Relaxed surfaces of MgAu4Ba3 (Cmcm)

Miller indices refer to the conventional cell with roughly a = 4.4 Å, b = 45.9 Å, c = 4.7 Å. A slab's termination, or an adsorbate's site, needn't be the most stable one. Unless it was free, the lattice is the bulk crystal's, which may come from another functional.

A (010) slab with Au2BaMg beyond the crystal's formula (Au14Ba10Mg4), relaxed in r2SCAN:
28
Lattice="4.5034 0 0 0 4.7112 0 0 0 52.2657" pbc="T T F"
Ba 0 1.178 7.827
Au 2.252 3.533 8.717
Au 2.252 1.178 10.367
Ba 0 3.533 11.569
Au 2.252 1.178 13.206
Mg 0 1.178 14.745
Mg 2.252 3.533 14.709
Au 0 3.533 16.246
Ba 2.252 1.178 17.876
Au 0 3.533 19.084
Au 0 1.178 20.873
Ba 2.252 3.533 21.575
Ba 0 1.178 24.413
Au 2.252 3.533 25.16
Au 2.252 1.178 27.106
Ba 0 3.533 27.853
Ba 2.252 1.178 30.691
Au 0 3.533 31.393
Au 0 1.178 33.181
Ba 2.252 3.533 34.39
Au 0 1.178 36.02
Mg 0 3.533 37.521
Mg 2.252 1.178 37.557
Au 2.252 3.533 39.06
Ba 0 1.178 40.697
Au 2.252 3.533 41.899
Au 2.252 1.178 43.549
Ba 0 3.533 44.439

A (010) slab with Au2Ba2Mg2 beyond the crystal's formula (Au10Ba8Mg4), relaxed in r2SCAN:
22
Lattice="4.5034 0 0 0 4.7112 0 0 0 44.8836" pbc="T T F"
Ba 0 3.533 8.108
Au 2.252 1.178 9.431
Mg 0 1.178 11.027
Mg 2.252 3.533 10.993
Au 0 3.533 12.525
Ba 2.252 1.178 14.185
Au 0 3.533 15.376
Au 0 1.178 17.169
Ba 2.252 3.533 17.887
Ba 0 1.178 20.723
Au 2.252 3.533 21.47
Au 2.252 1.178 23.414
Ba 0 3.533 24.16
Ba 2.252 1.178 26.997
Au 0 3.533 27.715
Au 0 1.178 29.508
Ba 2.252 3.533 30.698
Au 0 1.178 32.359
Mg 2.252 1.178 33.891
Mg 0 3.533 33.856
Au 2.252 3.533 35.453
Ba 0 1.178 36.776

A (010) slab with Au2Ba2 beyond the crystal's formula (Au10Ba8Mg2), relaxed in r2SCAN:
20
Lattice="4.5034 0 0 0 4.7112 0 0 0 42.0121" pbc="T T F"
Ba 0 1.178 7.791
Au 2.252 3.533 8.718
Au 2.252 1.178 10.511
Ba 0 3.533 11.299
Ba 2.252 1.178 14.147
Au 0 3.533 14.866
Au 0 1.178 16.642
Ba 2.252 3.533 17.844
Au 0 1.178 19.482
Mg 2.252 1.178 21.027
Mg 0 3.533 20.985
Au 2.252 3.533 22.53
Ba 0 1.178 24.168
Au 2.252 3.533 25.37
Au 2.252 1.178 27.146
Ba 0 3.533 27.865
Ba 2.252 1.178 30.713
Au 0 3.533 31.501
Au 0 1.178 33.294
Ba 2.252 3.533 34.221

A (010) slab with Au6Ba6 beyond the crystal's formula (Au14Ba12Mg2), relaxed in r2SCAN:
28
Lattice="4.5034 0 0 0 4.7112 0 0 0 55.0687" pbc="T T F"
Ba 0 1.178 8.088
Au 2.252 3.533 9.015
Au 2.252 1.178 10.815
Ba 0 3.533 11.584
Ba 2.252 1.178 14.414
Au 0 3.533 15.143
Au 0 1.178 17.083
Ba 2.252 3.533 17.842
Ba 0 1.178 20.685
Au 2.252 3.533 21.388
Au 2.252 1.178 23.176
Ba 0 3.533 24.383
Au 2.252 1.178 26.015
Mg 2.252 3.533 27.516
Mg 0 1.178 27.553
Au 0 3.533 29.054
Ba 2.252 1.178 30.686
Au 0 3.533 31.893
Au 0 1.178 33.68
Ba 2.252 3.533 34.384
Ba 0 1.178 37.227
Au 2.252 3.533 37.986
Au 2.252 1.178 39.926
Ba 0 3.533 40.655
Ba 2.252 1.178 43.485
Au 0 3.533 44.254
Au 0 1.178 46.054
Ba 2.252 3.533 46.98

A (010) slab with Au10Ba12 beyond the crystal's formula (Au26Ba24Mg4), relaxed in r2SCAN:
54
Lattice="4.7112 0 0 0 9.0068 0 0 0 55.0687" pbc="T T F"
Ba 1.178 0.091 8.206
Ba 1.178 4.414 8.206
Au 3.533 2.252 9.055
Au 1.178 6.755 10.773
Au 1.178 2.252 10.901
Ba 3.533 4.528 11.594
Ba 3.533 8.983 11.594
Ba 1.178 2.252 14.415
Ba 1.178 6.755 14.408
Au 3.533 4.513 15.148
Au 3.533 8.997 15.148
Au 1.178 4.507 17.087
Au 1.178 9.003 17.087
Ba 3.533 2.252 17.849
Ba 3.533 6.755 17.841
Ba 1.178 0 20.686
Ba 1.178 4.504 20.686
Au 3.533 2.252 21.391
Au 3.533 6.755 21.392
Au 1.178 2.252 23.177
Au 1.178 6.755 23.177
Ba 3.533 -0.001 24.382
Ba 3.533 4.504 24.381
Au 1.178 2.252 26.015
Au 1.178 6.755 26.015
Mg 3.533 2.252 27.516
Mg 3.533 6.755 27.516
Mg 1.178 0 27.553
Mg 1.178 4.503 27.552
Au 3.533 0 29.054
Au 3.533 4.503 29.053
Ba 1.178 2.252 30.687
Ba 1.178 6.754 30.687
Au 3.533 0 31.892
Au 3.533 4.503 31.892
Au 1.178 0 33.678
Au 1.178 4.503 33.676
Ba 3.533 2.252 34.382
Ba 3.533 6.755 34.383
Ba 1.178 0 37.22
Ba 1.178 4.503 37.228
Au 3.533 2.255 37.982
Au 3.533 6.751 37.982
Au 1.178 2.261 39.921
Au 1.178 6.745 39.921
Ba 3.533 0 40.654
Ba 3.533 4.503 40.66
Ba 1.178 2.276 43.475
Ba 1.178 6.731 43.475
Au 3.533 0 44.168
Au 3.533 4.503 44.296
Au 1.178 0 46.014
Ba 3.533 2.161 46.863
Ba 3.533 6.845 46.863
